Relaxed point defects in Ba9Sn4O17 (I-4)

Each is one defect in a periodic cell, named by the atoms that it adds and removes. Nearby atoms may have rearranged, and its site needn't be the most stable one. Unless it was free, the lattice is the bulk crystal's, which may come from another functional.

One interstitial O atom (Ba18O35Sn8), relaxed in r2SCAN with the lattice free:
61
Lattice="0.0002 0 8.2997 7.821 -7.7662 2.075 15.6804 0.0382 20.7496" pbc="T T T"
Ba 7.819 -7.756 4.155
Ba 5.554 -4.493 4.161
O 4.035 -2.244 4.152
Sn 2.892 -0.507 4.167
O 9.538 -6.553 6.241
O 6.656 -6.084 6.243
Sn 8.358 -4.843 6.236
O 7.105 -3.205 6.21
O 2.83 -0.492 6.236
Ba 7.814 -7.756 8.315
O 8.349 -4.867 8.309
Ba 5.564 -4.487 8.31
O 4.055 -2.237 8.304
Sn 2.897 -0.507 8.305
O 12.417 -7.08 10.388
O 9.538 -6.55 10.376
O 6.662 -6.08 10.38
Sn 8.358 -4.826 10.381
O 10.073 -3.652 10.424
O 7.103 -3.192 10.396
Ba 5.537 -1.075 10.407
O 2.826 -0.495 10.385
Ba 11.129 -5.481 12.452
O 8.349 -4.901 12.459
Ba 8.884 -2.147 12.47
O 15.655 -7.737 13.418
O 12.413 -7.077 14.542
Ba 14.606 -5.561 14.545
O 10.072 -3.658 14.528
Ba 12.373 -2.228 14.536
Ba 5.6 -1.045 14.535
Ba 8.796 -2.011 16.538
Ba 17.894 -6.659 16.61
Ba 11.11 -5.462 16.614
O 13.419 -4.048 16.604
O 11.075 -0.627 16.611
O 15.658 -7.736 17.061
Ba 14.699 -5.694 18.614
O 15.145 -2.841 18.684
Ba 12.372 -2.244 18.68
O 15.656 -7.738 20.227
O 13.957 -1.158 20.749
O 20.659 -7.213 20.761
Ba 17.954 -6.635 20.783
O 16.389 -4.517 20.772
O 13.422 -4.058 20.798
Sn 15.135 -2.882 20.754
O 16.838 -1.631 20.755
O 11.08 -0.631 20.77
Sn 20.602 -7.2 22.838
O 19.456 -5.463 22.825
Ba 17.928 -3.219 22.837
O 15.142 -2.806 22.835
O 20.671 -7.216 24.911
O 16.387 -4.501 24.884
Sn 15.134 -2.864 24.913
O 16.83 -1.62 24.917
O 13.952 -1.154 24.918
Sn 20.594 -7.2 26.984
O 19.44 -5.47 26.981
Ba 17.94 -3.216 26.984
